Relaxed structures from a DFT study of the aqueous cleavage of the Ge-Si bond of GeH2(SiH3)-SiH3 (a cluster model of SiGe) by HF with H3O⁺; 3 further explicit waters, its parts already together

They can include metastable forms and fragments. Learned potentials proposed many of the starting structures.

The reactants' complex (1 F, 1 Ge, 18 H, 4 O and 2 Si atoms, charge +1, singlet), relaxed in B3LYP-D4 in a continuum of water:
26
pbc="F F F"
Si 2.855 -0.714 1.39
Ge 0.918 -1.788 0.49
Si -0.921 -1.671 2.014
F -0.245 0.59 -3.293
O -2.054 -0.584 -1.934
O -0.13 2.068 0.505
O -2.522 0.942 -0.08
O 1.229 1.673 -1.791
H 3.305 -1.409 2.624
H 2.527 0.695 1.736
H 3.974 -0.711 0.411
H 0.543 -1.126 -0.85
H 1.239 -3.271 0.195
H -1.093 -0.281 2.509
H -2.186 -2.109 1.368
H -0.656 -2.553 3.18
H 0.435 1.072 -2.609
H -1.337 -0.153 -2.501
H -2.272 0.104 -1.096
H -1.663 -1.396 -1.56
H -0.179 3.014 0.723
H 0.273 1.65 1.285
H -3.14 1.638 -0.357
H -1.676 1.402 0.168
H 0.774 1.807 -0.915
H 2.002 1.111 -1.614

The products' complex (1 F, 1 Ge, 18 H, 4 O and 2 Si atoms, charge +1, singlet), relaxed in B3LYP-D4 in a continuum of water:
26
pbc="F F F"
Si -1.94 -1.476 2.532
Ge -2.744 -0.438 0.527
Si 0.776 -2.079 -1.262
F -1.654 1.039 0.306
O 0.579 1.362 1.926
O -0.444 1.575 -2.106
O 2.075 1.36 -1.946
O 2.748 1.027 0.407
H -0.555 -1.953 2.319
H -1.986 -0.481 3.63
H -2.839 -2.617 2.834
H -4.13 0.22 0.592
H -2.517 -1.184 -0.797
H 0.158 -3.378 -0.899
H 2.248 -2.241 -1.356
H 0.454 -1.074 -0.224
H 0.244 -1.629 -2.572
H 0.548 2.223 2.37
H -0.22 1.335 1.363
H 1.947 1.145 0.994
H -0.884 1.373 -1.253
H -0.793 0.921 -2.734
H 2.473 2.187 -2.272
H 1.04 1.455 -2.006
H 3.047 0.113 0.544
H 2.371 1.216 -0.918

An intermediate (1 F, 1 Ge, 18 H, 4 O and 2 Si atoms, charge +1, singlet), relaxed in B3LYP-D4 in a continuum of water:
26
pbc="F F F"
Si 2.228 -1.146 2.398
Ge 2.553 -0.992 0.038
Si 0.532 1.747 1.348
F 0.901 -1.323 -0.781
O -3.139 -0.232 -0.308
O -1.666 1.634 -1.401
O -0.041 0.166 -2.652
O -1.477 -1.885 0.478
H 0.841 -1.561 2.698
H 2.593 0.127 3.059
H 3.145 -2.215 2.896
H 2.981 0.342 -0.586
H 3.298 -2.173 -0.626
H -0.081 2.149 2.692
H -0.36 2.713 0.527
H 1.713 2.718 1.409
H -0.602 -1.698 0.072
H -2.632 0.521 -0.757
H -3.727 -0.632 -0.974
H -0.705 0.822 -2.181
H -1.168 2.073 -0.663
H -2.107 2.341 -1.903
H 0.675 0.686 -3.063
H 0.369 -0.416 -1.941
H -2.421 -0.975 0.012
H -1.703 -2.791 0.212
